Relaxed structures from a DFT study of C substituting for Si at the coincidence interface of Si-terminated CoSi2(111) with Si-terminated 3C-SiC(111)

They can include metastable forms and reference structures, such as a clean host or a free molecule. Learned potentials proposed many of the starting structures, and made any amorphous part.

A slab (C53Co36Si123, net moment 1 μB), relaxed in r2SCAN with the first 53 atoms held:
212
Lattice="11.2757 0 0 -5.6379 9.765 0 0 0 33.52" pbc="T T F"
Si 0.004 0 13.895
Si 6.061 1.487 14.012
Si 0.769 2.977 14.017
Si 3.901 3.776 14.012
Si 6.963 4.503 14.012
Si -1.332 5.278 14.03
Si 1.738 5.97 14.03
Si -3.438 7.615 14.017
Si -0.395 8.283 14.03
Si 2.681 8.939 14.017
Si 2.999 0.852 14.07
Si 9.044 2.168 14.07
Si 4.882 6.745 14.07
C 9.593 0.386 14.632
C 1.181 1.268 14.632
C -0.994 3.494 14.591
C 2.13 4.197 14.561
C -3.062 5.826 14.561
C 3.115 7.154 14.591
C 6.151 8.112 14.632
C -2.11 8.883 14.591
C 0.944 9.508 14.561
C 4.352 2.074 14.696
C 7.309 2.729 14.696
C 5.264 4.963 14.696
C 0.004 6.51 14.671
Si 5.642 3.255 16.244
Si 0.004 0 16.348
Si -1.45 3.329 16.417
Si 2.08 3.745 16.365
Si -3.429 6.095 16.365
Si 3.485 6.842 16.417
Si -2.024 9.36 16.417
Si 1.361 9.69 16.365
Si 0.004 6.51 16.596
Co 0.56 2.131 16.913
Co 3.724 2.077 16.869
Co 7.621 2.183 16.869
Co 5.58 5.505 16.869
Co -4.067 8.218 16.913
Co 3.518 9.182 16.913
Co -1.726 5.23 17.536
Co 1.977 5.653 17.536
Co -0.24 8.648 17.536
Si 2.005 0.775 17.835
Si 9.608 1.346 17.835
Si 5.312 7.645 17.835
Si 5.624 1.184 17.851
Si 0.259 4.25 17.872
Si 3.857 4.306 17.851
Si 7.444 4.276 17.851
Si -2.081 7.419 17.872
Si 1.834 7.861 17.872
Si 3.037 0.752 6.504
Si 6.074 1.502 6.512
Si 9.109 2.252 6.502
Si 0.878 3.01 6.503
Si 3.914 3.759 6.513
Si 6.946 4.509 6.514
Si -1.298 5.26 6.499
Si 1.74 6.007 6.501
Si 4.777 6.758 6.506
Si -3.462 7.508 6.505
Si -0.429 8.263 6.5
Si 2.599 9.009 6.505
Si -5.638 9.764 6.504
C 9.538 0.496 7.091
C 1.301 1.254 7.091
C 4.338 2.002 7.103
C 7.377 2.754 7.103
C -0.861 3.506 7.087
C 2.179 4.259 7.102
C 5.214 5.01 7.108
C -3.026 5.757 7.104
C 0.006 6.51 7.09
C 3.041 7.257 7.092
C 6.081 8.011 7.093
C -2.161 8.764 7.091
C 0.868 9.514 7.103
Si 9.538 0.494 8.994
Si 1.3 1.259 8.994
Si 4.335 2.005 9.007
Si 7.377 2.75 9.007
Si -0.864 3.506 8.991
Si 2.174 4.264 9.006
Si 5.214 5.011 9.01
Si -3.023 5.756 9.007
Si 0.005 6.51 8.994
Si 3.04 7.258 8.994
Si 6.084 8.012 8.995
Si -2.161 8.765 8.994
Si 0.865 9.51 9.006
C 4.766 0.251 9.623
C 7.804 0.992 9.617
C -0.443 1.754 9.595
C 2.599 2.514 9.616
C 5.641 3.255 9.615
C 8.682 3.998 9.622
C 0.434 4.76 9.608
C 3.479 5.516 9.624
C 6.522 6.261 9.618
C -1.725 7.013 9.61
C 1.305 7.757 9.61
C 4.345 8.502 9.597
C -3.891 9.274 9.596
Si 4.756 0.255 11.525
Si 7.802 0.972 11.515
Si -0.453 1.753 11.487
Si 2.584 2.526 11.515
Si 5.642 3.255 11.507
Si 8.683 3.988 11.524
Si 0.425 4.761 11.507
Si 3.487 5.523 11.525
Si 6.54 6.268 11.516
Si -1.722 7.02 11.508
Si 1.308 7.75 11.507
Si 4.352 8.493 11.488
Si -3.887 9.284 11.487
C 0.004 0 12.04
C 3.019 0.794 12.146
C 6.059 1.5 12.123
C 9.085 2.214 12.145
C 0.829 3.007 12.113
C 3.913 3.772 12.123
C 6.954 4.494 12.123
C -1.302 5.266 12.13
C 1.734 6.001 12.13
C 4.822 6.758 12.146
C -3.442 7.547 12.114
C -0.421 8.264 12.131
C 2.624 8.977 12.113
Si 0.171 2.134 19.302
Si 3.752 2.139 19.293
Si 7.552 2.193 19.336
Si 5.607 5.45 19.294
Si -3.872 8.552 19.298
Si 3.698 8.836 19.306
Si 1.854 5.364 19.671
Si -1.94 5.474 19.678
Si 0.056 8.714 19.68
Co 1.943 0.956 20.09
Co 9.498 1.193 20.113
Co -0.06 4.291 20.135
Co 3.773 4.281 20.114
Co 1.926 7.586 20.14
Co 5.489 7.605 20.08
Co 5.665 1.139 20.157
Co 7.442 4.387 20.167
Co -1.897 7.662 20.159
Si 7.593 0.07 20.934
Si 1.889 3.169 20.917
Si -5.628 9.755 20.934
Si 3.813 0.051 21.007
Si 5.63 3.263 20.968
Si 9.318 3.281 20.994
Si 3.739 6.44 20.969
Si 0.002 6.504 20.981
Si 7.417 6.569 20.951
Si 1.898 1.063 22.396
Si -1.854 7.604 22.443
Si 5.504 7.557 22.361
Si 5.631 1.09 22.514
Si 9.474 1.073 22.474
Si -0.002 4.326 22.465
Si 3.748 4.32 22.458
Si 7.5 4.412 22.511
Si 1.883 7.596 22.467
Co 7.553 0.011 23.206
Co 1.869 3.211 23.195
Co 5.643 3.275 23.247
Co 9.384 3.271 23.249
Co -0.006 6.509 23.23
Co 3.725 6.479 23.24
Co -3.808 6.818 23.285
Co -5.427 9.602 23.304
Co -1.986 9.695 23.337
C -3.66 8.783 23.371
Si -0.005 2.162 24.008
Si 3.77 2.189 24.023
Si 7.522 2.173 24.037
Si 1.86 5.397 24.038
Si 5.627 5.441 24.017
Si -1.89 5.452 24.017
Si 0.044 8.681 24.025
Si 3.76 8.668 24.012
Co -3.721 8.713 25.226
Si -1.864 3.27 25.543
Si 1.881 3.268 25.512
Si 0.023 6.504 25.526
Si 3.734 6.499 25.533
Si 1.896 9.762 25.525
Si 11.212 0.04 25.57
Si 3.874 0.06 25.606
Si 5.634 3.274 25.554
Si 7.522 6.455 25.563
Co -0.004 2.153 26.301
Co 3.776 2.174 26.32
Co 7.523 2.176 26.321
Co -1.902 5.44 26.308
Co 1.876 5.41 26.342
Co 5.666 5.44 26.307
Co 0.022 8.7 26.326
Co 3.776 8.698 26.306
Si 1.89 1.083 26.764
Si -1.859 7.605 26.786
Si 5.643 7.603 26.778
Si 5.687 1.113 26.993
Si 9.367 1.109 26.971
Si -0.013 4.34 26.987
Si 7.524 4.311 26.97
Si 3.77 4.356 26.989
Si 1.897 7.586 26.995

A slab (C53Co36Si123, net moment 1 μB), relaxed in r2SCAN with the first 53 atoms held:
212
Lattice="11.2757 0 0 -5.6379 9.765 0 0 0 33.52" pbc="T T F"
Si 0.004 0 13.895
Si 6.061 1.487 14.012
Si 0.769 2.977 14.017
Si 3.901 3.776 14.012
Si 6.963 4.503 14.012
Si -1.332 5.278 14.03
Si 1.738 5.97 14.03
Si -3.438 7.615 14.017
Si -0.395 8.283 14.03
Si 2.681 8.939 14.017
Si 2.999 0.852 14.07
Si 9.044 2.168 14.07
Si 4.882 6.745 14.07
C 9.593 0.386 14.632
C 1.181 1.268 14.632
C -0.994 3.494 14.591
C 2.13 4.197 14.561
C -3.062 5.826 14.561
C 3.115 7.154 14.591
C 6.151 8.112 14.632
C -2.11 8.883 14.591
C 0.944 9.508 14.561
C 4.352 2.074 14.696
C 7.309 2.729 14.696
C 5.264 4.963 14.696
C 0.004 6.51 14.671
Si 5.642 3.255 16.244
Si 0.004 0 16.348
Si -1.45 3.329 16.417
Si 2.08 3.745 16.365
Si -3.429 6.095 16.365
Si 3.485 6.842 16.417
Si -2.024 9.36 16.417
Si 1.361 9.69 16.365
Si 0.004 6.51 16.596
Co 0.56 2.131 16.913
Co 3.724 2.077 16.869
Co 7.621 2.183 16.869
Co 5.58 5.505 16.869
Co -4.067 8.218 16.913
Co 3.518 9.182 16.913
Co -1.726 5.23 17.536
Co 1.977 5.653 17.536
Co -0.24 8.648 17.536
Si 2.005 0.775 17.835
Si 9.608 1.346 17.835
Si 5.312 7.645 17.835
Si 5.624 1.184 17.851
Si 0.259 4.25 17.872
Si 3.857 4.306 17.851
Si 7.444 4.276 17.851
Si -2.081 7.419 17.872
Si 1.834 7.861 17.872
Si 0 -0.001 6.504
Si 3.037 0.752 6.504
Si 6.074 1.502 6.512
Si 9.109 2.252 6.503
Si 0.878 3.01 6.504
Si 3.914 3.759 6.513
Si 6.946 4.509 6.514
Si -1.297 5.26 6.5
Si 1.74 6.007 6.501
Si 4.777 6.758 6.506
Si -3.462 7.508 6.505
Si -0.428 8.264 6.5
Si 2.599 9.009 6.505
C 9.538 0.496 7.092
C 1.301 1.254 7.091
C 4.338 2.002 7.103
C 7.377 2.755 7.103
C -0.861 3.506 7.087
C 2.179 4.26 7.102
C 5.214 5.01 7.108
C -3.026 5.757 7.104
C 0.007 6.51 7.09
C 3.041 7.258 7.092
C 6.081 8.011 7.093
C -2.161 8.764 7.091
C 0.868 9.514 7.103
Si 9.538 0.494 8.994
Si 1.3 1.259 8.994
Si 4.335 2.005 9.007
Si 7.377 2.75 9.007
Si -0.864 3.506 8.991
Si 2.174 4.265 9.006
Si 5.214 5.011 9.01
Si -3.023 5.756 9.007
Si 0.005 6.51 8.994
Si 3.04 7.258 8.995
Si 6.084 8.012 8.995
Si -2.161 8.765 8.994
Si 0.865 9.511 9.006
C 4.766 0.251 9.623
C 7.804 0.992 9.617
C -0.443 1.755 9.595
C 2.599 2.514 9.616
C 5.641 3.255 9.615
C 8.682 3.998 9.622
C 0.434 4.76 9.608
C 3.479 5.516 9.624
C 6.522 6.261 9.618
C -1.725 7.014 9.61
C 1.305 7.757 9.61
C 4.345 8.502 9.597
C -3.891 9.274 9.596
Si 4.756 0.255 11.525
Si 7.801 0.972 11.515
Si -0.453 1.754 11.487
Si 2.584 2.526 11.515
Si 5.642 3.255 11.508
Si 8.683 3.988 11.525
Si 0.426 4.761 11.507
Si 3.487 5.523 11.525
Si 6.54 6.268 11.516
Si -1.722 7.02 11.508
Si 1.308 7.75 11.508
Si 4.352 8.493 11.488
Si -3.887 9.284 11.487
C 0.004 0 12.04
C 3.019 0.794 12.146
C 6.059 1.499 12.123
C 9.085 2.214 12.145
C 0.829 3.007 12.113
C 3.913 3.772 12.123
C 6.954 4.494 12.123
C -1.302 5.266 12.13
C 1.734 6.001 12.13
C 4.822 6.758 12.146
C -3.442 7.547 12.114
C -0.421 8.264 12.131
C 2.624 8.977 12.113
Si 0.192 2.122 19.31
Si 3.754 2.139 19.294
Si 7.538 2.187 19.313
Si 5.606 5.451 19.297
Si -3.875 8.553 19.298
Si 3.709 8.839 19.305
Si 1.864 5.355 19.676
Si -1.939 5.492 19.678
Si 0.057 8.711 19.686
Co 1.977 0.942 20.128
Co 9.488 1.212 20.071
Co -0.053 4.289 20.129
Co 3.771 4.28 20.123
Co 7.446 4.363 20.13
Co 1.933 7.575 20.128
Co 5.499 7.615 20.081
Co 5.656 1.133 20.167
Co -1.904 7.692 20.174
Si 0.001 0.009 20.93
Si 7.611 0.075 20.895
Si 1.891 3.161 20.946
Si 7.412 6.548 20.939
Si 5.629 3.275 20.982
Si 9.322 3.29 20.988
Si 3.774 6.448 20.975
Si -0.006 6.499 20.967
Si 3.818 0.039 21.122
Si 9.441 1.129 22.424
Si 1.928 7.582 22.429
Si 5.576 7.618 22.418
Si 1.915 1.061 22.475
Si 5.658 1.128 22.499
Si -0.011 4.312 22.462
Si 3.743 4.348 22.461
Si 7.473 4.362 22.479
Si -1.907 7.603 22.484
Co 0.015 0.015 23.242
Co 7.57 0.025 23.154
Co 1.869 3.216 23.233
Co 9.371 3.286 23.24
Co -0.007 6.49 23.203
Co 3.746 6.506 23.243
Co 7.471 6.548 23.224
Co 5.603 3.272 23.272
Co -1.806 9.725 23.581
Si 0.162 8.617 23.811
Si 7.515 2.195 24.004
Si -1.917 5.449 24.028
Si 1.857 5.418 24.015
Si 5.609 5.45 24.037
Si -3.821 8.666 23.954
Si 3.767 8.697 24
Si -0.046 2.191 24.058
Si 3.752 2.223 24.055
C 4.095 0.592 25.37
Si 7.443 0.048 25.467
Si 1.805 3.333 25.549
Si 9.33 3.325 25.528
Si -3.804 6.639 25.537
Si -0.073 6.565 25.499
Si 3.691 6.55 25.521
Si 0.089 0.043 25.577
Si 5.556 3.361 25.579
Co -0.401 8.928 25.937
Co -2.981 9.324 25.951
Co 3.644 2.123 26.339
Co 7.444 2.218 26.287
Co -1.972 5.499 26.333
Co 1.795 5.513 26.294
Co 5.626 5.518 26.337
Co 3.712 8.783 26.283
Co -0.101 2.229 26.358
Si 5.624 1.182 26.887
Si 9.3 1.173 26.909
Si -1.912 7.585 26.931
Si 1.749 7.71 26.852
Si -0.087 4.406 26.955
Si 3.685 4.391 26.984
Si 7.479 4.353 26.956
Si 5.422 7.594 27.004
Si 1.701 1.316 27.121

A slab (C53Co36Si123, net moment 9.8 μB), relaxed in r2SCAN with the first 53 atoms held:
212
Lattice="11.2757 0 0 -5.6379 9.765 0 0 0 33.52" pbc="T T F"
Si 0.004 0 13.895
Si 6.061 1.487 14.012
Si 0.769 2.977 14.017
Si 3.901 3.776 14.012
Si 6.963 4.503 14.012
Si -1.332 5.278 14.03
Si 1.738 5.97 14.03
Si -3.438 7.615 14.017
Si -0.395 8.283 14.03
Si 2.681 8.939 14.017
Si 2.999 0.852 14.07
Si 9.044 2.168 14.07
Si 4.882 6.745 14.07
C 9.593 0.386 14.632
C 1.181 1.268 14.632
C -0.994 3.494 14.591
C 2.13 4.197 14.561
C -3.062 5.826 14.561
C 3.115 7.154 14.591
C 6.151 8.112 14.632
C -2.11 8.883 14.591
C 0.944 9.508 14.561
C 4.352 2.074 14.696
C 7.309 2.729 14.696
C 5.264 4.963 14.696
C 0.004 6.51 14.671
Si 5.642 3.255 16.244
Si 0.004 0 16.348
Si -1.45 3.329 16.417
Si 2.08 3.745 16.365
Si -3.429 6.095 16.365
Si 3.485 6.842 16.417
Si -2.024 9.36 16.417
Si 1.361 9.69 16.365
Si 0.004 6.51 16.596
Co 0.56 2.131 16.913
Co 3.724 2.077 16.869
Co 7.621 2.183 16.869
Co 5.58 5.505 16.869
Co -4.067 8.218 16.913
Co 3.518 9.182 16.913
Co -1.726 5.23 17.536
Co 1.977 5.653 17.536
Co -0.24 8.648 17.536
Si 2.005 0.775 17.835
Si 9.608 1.346 17.835
Si 5.312 7.645 17.835
Si 5.624 1.184 17.851
Si 0.259 4.25 17.872
Si 3.857 4.306 17.851
Si 7.444 4.276 17.851
Si -2.081 7.419 17.872
Si 1.834 7.861 17.872
C 1.305 1.259 5.714
Si 6.065 1.496 6.467
Si 9.086 2.255 6.451
Si 3.919 3.778 6.459
Si 6.943 4.507 6.475
Si -1.288 5.257 6.453
Si 1.726 6.008 6.453
Si 4.773 6.772 6.458
Si -3.452 7.49 6.45
Si -0.425 8.275 6.454
Si 2.608 9.005 6.458
Si 0.066 0.059 6.593
Si 2.959 0.779 6.594
Si 0.889 2.929 6.592
C 9.573 0.51 7.039
C -0.85 3.477 7.037
C 2.166 4.229 7.047
C 6.099 8.042 7.039
C -2.188 8.787 7.038
C 4.303 2.009 7.051
C 7.362 2.75 7.082
C 5.213 5.025 7.082
C -3.02 5.747 7.078
C -0.003 6.517 7.066
C 3.037 7.253 7.066
C 0.875 9.518 7.077
C 1.303 1.256 7.385
Si 9.546 0.498 8.987
Si 4.327 2.009 9.001
Si 7.374 2.748 8.989
Si -0.865 3.501 8.985
Si 2.17 4.259 8.998
Si 5.211 5.015 8.989
Si -3.023 5.756 8.985
Si 0.003 6.514 8.976
Si 3.036 7.259 8.976
Si 6.089 8.018 8.987
Si -2.168 8.77 8.986
Si 0.866 9.51 8.988
Si 1.3 1.261 9.18
C 4.764 0.254 9.597
C 7.808 0.991 9.59
C -0.46 1.761 9.631
C 5.638 3.256 9.588
C 8.682 3.998 9.594
C 0.431 4.76 9.584
C 3.474 5.514 9.595
C 6.522 6.264 9.588
C -1.727 7.018 9.582
C 1.304 7.758 9.588
C 4.347 8.504 9.57
C -3.887 9.258 9.631
C 2.611 2.529 9.652
Si 4.755 0.256 11.52
Si 7.801 0.971 11.508
Si -0.47 1.759 11.516
Si 2.595 2.539 11.545
Si 5.641 3.256 11.5
Si 8.682 3.989 11.517
Si 0.425 4.761 11.502
Si 3.485 5.524 11.518
Si 6.538 6.268 11.507
Si -1.722 7.021 11.5
Si 1.308 7.751 11.499
Si 4.351 8.494 11.481
Si -3.884 9.269 11.517
C 0.001 0 12.035
C 3.02 0.793 12.14
C 6.058 1.5 12.105
C 9.074 2.218 12.142
C 0.828 3.011 12.108
C 3.92 3.78 12.12
C 6.953 4.495 12.103
C -1.303 5.266 12.112
C 1.734 6.002 12.115
C 4.82 6.759 12.125
C -3.44 7.537 12.11
C -0.421 8.264 12.115
C 2.624 8.977 12.097
Si 0.159 2.139 19.315
Si 3.757 2.136 19.301
Si 7.548 2.183 19.308
Si 5.614 5.442 19.307
Si -3.861 8.553 19.316
Si 3.706 8.828 19.317
Si 1.868 5.356 19.683
Si -1.937 5.459 19.685
Si 0.056 8.702 19.684
Co 1.941 0.959 20.074
Co 5.681 1.135 20.13
Co 9.472 1.196 20.084
Co -0.048 4.295 20.149
Co 3.783 4.276 20.128
Co 7.447 4.346 20.138
Co 1.938 7.574 20.148
Co 5.502 7.599 20.084
Co -1.896 7.649 20.154
Si 7.591 0.055 20.939
Si 1.895 3.157 20.931
Si 7.425 6.539 20.941
Si -5.637 9.762 20.911
Si 3.807 0.04 20.992
Si 5.635 3.252 20.98
Si 9.331 3.275 20.999
Si 3.768 6.444 21
Si 0 6.506 21.006
Si 1.888 1.05 22.422
Si 9.415 1.099 22.441
Si 5.606 7.597 22.442
Si 5.654 1.089 22.478
Si -0.005 4.328 22.483
Si 3.761 4.324 22.478
Si 7.502 4.341 22.492
Si -1.879 7.601 22.488
Si 1.893 7.59 22.482
Co 1.873 3.228 23.202
Co -3.772 6.536 23.223
Co 1.901 9.761 23.221
Co 5.636 9.76 23.209
Co 3.778 0.001 23.252
Co 5.628 3.245 23.27
Co -1.88 3.255 23.265
Co 0.006 6.505 23.259
Co 3.751 6.49 23.267
Si 0.002 2.157 24.027
Si 3.743 2.157 24.038
Si 7.522 2.163 24.029
Si -1.889 5.434 24.043
Si 5.642 5.427 24.032
Si -3.754 8.699 24.023
Si 3.77 8.671 24.033
Si 1.872 5.395 24.057
Si 0.012 8.676 24.054
Si 1.874 3.243 25.501
Si -3.758 6.558 25.542
Si -1.865 9.754 25.536
Si 1.885 9.758 25.542
Si 5.633 9.76 25.507
Si -1.841 3.232 25.562
Si 5.593 3.223 25.578
Si 0.004 6.5 25.558
Si 3.752 6.497 25.564
Co 0.048 2.134 26.305
Co 3.702 2.14 26.316
Co 7.513 2.176 26.304
Co -1.903 5.419 26.322
Co 5.66 5.411 26.306
Co -3.764 8.74 26.3
Co 0.014 8.672 26.348
Co 3.763 8.675 26.325
Co 1.878 5.392 26.357
Si 9.369 1.097 26.939
Si 5.639 7.557 26.935
Si 5.664 1.089 26.953
Si 7.52 4.331 26.957
Si -0.043 4.351 26.963
Si 3.795 4.353 26.958
Si -1.878 7.565 26.953
Si 1.888 7.574 27.005

A slab (C53Co36Si123, net moment 12.7 μB), relaxed in r2SCAN with the first 53 atoms held:
212
Lattice="11.2757 0 0 -5.6379 9.765 0 0 0 33.52" pbc="T T F"
Si 0.004 0 13.895
Si 6.061 1.487 14.012
Si 0.769 2.977 14.017
Si 3.901 3.776 14.012
Si 6.963 4.503 14.012
Si -1.332 5.278 14.03
Si 1.738 5.97 14.03
Si -3.438 7.615 14.017
Si -0.395 8.283 14.03
Si 2.681 8.939 14.017
Si 2.999 0.852 14.07
Si 9.044 2.168 14.07
Si 4.882 6.745 14.07
C 9.593 0.386 14.632
C 1.181 1.268 14.632
C -0.994 3.494 14.591
C 2.13 4.197 14.561
C -3.062 5.826 14.561
C 3.115 7.154 14.591
C 6.151 8.112 14.632
C -2.11 8.883 14.591
C 0.944 9.508 14.561
C 4.352 2.074 14.696
C 7.309 2.729 14.696
C 5.264 4.963 14.696
C 0.004 6.51 14.671
Si 5.642 3.255 16.244
Si 0.004 0 16.348
Si -1.45 3.329 16.417
Si 2.08 3.745 16.365
Si -3.429 6.095 16.365
Si 3.485 6.842 16.417
Si -2.024 9.36 16.417
Si 1.361 9.69 16.365
Si 0.004 6.51 16.596
Co 0.56 2.131 16.913
Co 3.724 2.077 16.869
Co 7.621 2.183 16.869
Co 5.58 5.505 16.869
Co -4.067 8.218 16.913
Co 3.518 9.182 16.913
Co -1.726 5.23 17.536
Co 1.977 5.653 17.536
Co -0.24 8.648 17.536
Si 2.005 0.775 17.835
Si 9.608 1.346 17.835
Si 5.312 7.645 17.835
Si 5.624 1.184 17.851
Si 0.259 4.25 17.872
Si 3.857 4.306 17.851
Si 7.444 4.276 17.851
Si -2.081 7.419 17.872
Si 1.834 7.861 17.872
Si 0.004 0 6.501
Si 3.04 0.754 6.501
Si 6.074 1.503 6.509
Si 9.109 2.253 6.501
Si 0.873 3.009 6.5
Si 3.908 3.757 6.509
Si 6.944 4.505 6.509
Si -1.298 5.259 6.496
Si 1.738 6.008 6.496
Si 4.776 6.759 6.501
Si -3.462 7.508 6.5
Si -0.428 8.263 6.496
Si 2.601 9.013 6.5
C 9.542 0.498 7.093
C 1.304 1.256 7.093
C 4.339 2.004 7.105
C 7.377 2.752 7.105
C -0.865 3.507 7.09
C 2.173 4.26 7.102
C 5.21 5.009 7.105
C -3.029 5.756 7.102
C 0.004 6.51 7.09
C 3.039 7.259 7.09
C 6.079 8.011 7.093
C -2.162 8.764 7.091
C 0.868 9.514 7.102
Si 9.54 0.494 8.995
Si 1.302 1.26 8.995
Si 4.335 2.006 9.009
Si 7.377 2.749 9.009
Si -0.866 3.507 8.993
Si 2.172 4.265 9.006
Si 5.213 5.011 9.009
Si -3.024 5.755 9.006
Si 0.004 6.51 8.994
Si 3.039 7.259 8.993
Si 6.083 8.011 8.995
Si -2.162 8.764 8.993
Si 0.864 9.51 9.006
C 4.766 0.251 9.622
C 7.804 0.991 9.616
C -0.442 1.755 9.596
C 2.599 2.515 9.616
C 5.642 3.255 9.615
C 8.681 3.999 9.622
C 0.433 4.761 9.609
C 3.478 5.516 9.622
C 6.522 6.26 9.616
C -1.726 7.013 9.609
C 1.304 7.757 9.609
C 4.344 8.502 9.596
C -3.891 9.274 9.595
Si 4.756 0.255 11.525
Si 7.802 0.972 11.515
Si -0.453 1.754 11.487
Si 2.584 2.526 11.515
Si 5.642 3.255 11.508
Si 8.683 3.988 11.525
Si 0.425 4.761 11.507
Si 3.487 5.523 11.525
Si 6.54 6.268 11.515
Si -1.722 7.02 11.507
Si 1.308 7.75 11.507
Si 4.352 8.493 11.487
Si -3.887 9.284 11.487
C 0.004 0 12.04
C 3.018 0.794 12.145
C 6.059 1.499 12.122
C 9.085 2.214 12.144
C 0.829 3.007 12.112
C 3.913 3.772 12.122
C 6.954 4.494 12.122
C -1.302 5.266 12.13
C 1.734 6.001 12.13
C 4.822 6.758 12.145
C -3.442 7.547 12.112
C -0.421 8.263 12.13
C 2.625 8.976 12.112
Si 0.156 2.141 19.314
Si 3.752 2.139 19.298
Si 7.545 2.185 19.303
Si 5.61 5.449 19.3
Si -3.862 8.555 19.315
Si 3.701 8.832 19.317
Si 1.856 5.378 19.684
Si -1.941 5.481 19.684
Si 0.047 8.714 19.688
Co 1.94 0.957 20.079
Co 5.676 1.147 20.132
Co 9.47 1.202 20.087
Co -0.059 4.308 20.141
Co 3.77 4.288 20.116
Co 7.444 4.355 20.127
Co 5.499 7.605 20.084
Co 1.928 7.591 20.156
Co -1.897 7.664 20.179
Si 11.272 0 20.915
Si 7.583 0.069 20.941
Si 1.886 3.16 20.907
Si 7.423 6.549 20.941
Si 3.809 0.056 21.022
Si 5.628 3.267 20.976
Si 9.322 3.283 20.992
Si -0.004 6.518 21.022
Si 3.764 6.455 20.994
Si 1.875 1.047 22.424
Si 9.405 1.107 22.44
Si 5.607 7.6 22.439
Si 5.656 1.121 22.478
Si -0.032 4.337 22.468
Si 3.742 4.323 22.454
Si 7.49 4.359 22.471
Si -1.862 7.636 22.52
Si 1.902 7.607 22.486
Co 7.532 0.014 23.226
Co 1.836 3.222 23.168
Co -3.761 6.545 23.216
Co 5.63 9.754 23.22
Co 3.785 0.058 23.302
Co 5.62 3.28 23.27
Co 9.361 3.28 23.257
Co 0.037 6.507 23.288
Co 3.754 6.484 23.264
Si -0.066 2.146 23.988
Si 7.506 2.177 24.04
Si 1.901 5.384 24.043
Si -1.879 5.454 24.046
Si 5.665 5.459 24.023
Si -3.747 8.705 24.032
Si 3.755 8.673 24.028
Si 3.739 2.222 24.05
Si 0.017 8.691 24.06
Si 1.709 3.167 25.379
Si 7.527 0.018 25.544
Si -3.741 6.54 25.538
Si 3.782 6.489 25.538
Si 5.614 9.754 25.541
Si 3.769 0.105 25.593
Si 5.622 3.31 25.552
Si 9.362 3.266 25.558
Si 0.077 6.486 25.583
Co -0.043 2.157 26.301
Co 7.463 2.193 26.326
Co 5.616 5.428 26.333
Co -1.841 5.455 26.332
Co 3.743 8.643 26.316
Co -3.729 8.729 26.314
Co 0.017 8.7 26.348
Co 3.624 2.618 26.385
Co 2.194 5.098 26.388
C 4.027 4.505 26.533
Si -1.883 7.612 26.949
Si 1.869 1.096 26.952
Si 9.36 1.075 26.986
Si 5.554 1.158 26.994
Si -0.009 4.348 26.96
Si 7.552 4.399 26.984
Si 1.891 7.495 26.993
Si 5.695 7.621 26.973
